Relaxed structures: P4/nmm BiOI(001) on Fm-3m NaBr(100)

1 cell of BiOI(001) on 1 of NaBr(100), with [010] along [011]; the film is strained by +4.3% and +4.3% in the plane and −4.3% along its normal. The learned potential PET-MAD placed the film on the substrate, for up to three pairs of terminations. DFT then relaxed up to 6 Å on each side of the interface, with the rest of the substrate held and the rest of the film rigid, and the same atoms of each slab alone.

The interface (4 Bi, 7 Br, 4 I, 7 Na and 4 O atoms), relaxed in r2SCAN+rVV10:
26
Lattice="4.165 0 0 0 4.165 0 0 0 50.4" pbc="T T F"
Br 2.084 2.077 7.425
Na 0.003 4.162 7.554
Na 2.091 2.085 10.415
Br 0 4.162 10.453
Na 0 0 13.385
Br 2.083 2.083 13.385
Br 0 0 16.331
Na 2.083 2.083 16.331
Na 0 0 19.276
Br 2.083 2.083 19.276
Br 4.163 0.001 22.205
Na 2.081 2.083 22.247
Na 4.156 0.002 25.068
Br 2.071 2.082 25.236
I 4.095 4.12 28.338
Bi 1.92 1.969 30.082
O 4.063 2.004 31.233
O 1.966 4.098 31.232
Bi 4.043 4.083 32.374
I 1.963 2.002 34.14
I 4.048 4.086 37.144
Bi 1.961 2.001 38.912
O 4.047 2.003 40.058
O 1.967 4.082 40.055
Bi 4.034 4.078 41.198
I 1.977 2.009 42.981

The strained slab of P4/nmm BiOI(001) alone (4 Bi, 4 I and 4 O atoms), relaxed in r2SCAN+rVV10:
12
Lattice="4.165 0 0 0 4.165 0 0 0 28" pbc="T T F"
I 4.076 4.116 6.658
Bi 1.931 1.972 8.445
O 4.052 1.998 9.589
O 1.962 4.09 9.587
Bi 4.041 4.08 10.735
I 1.961 1.999 12.501
I 4.045 4.083 15.504
Bi 1.958 1.998 17.272
O 4.044 2 18.418
O 1.964 4.079 18.416
Bi 4.032 4.075 19.559
I 1.974 2.006 21.342
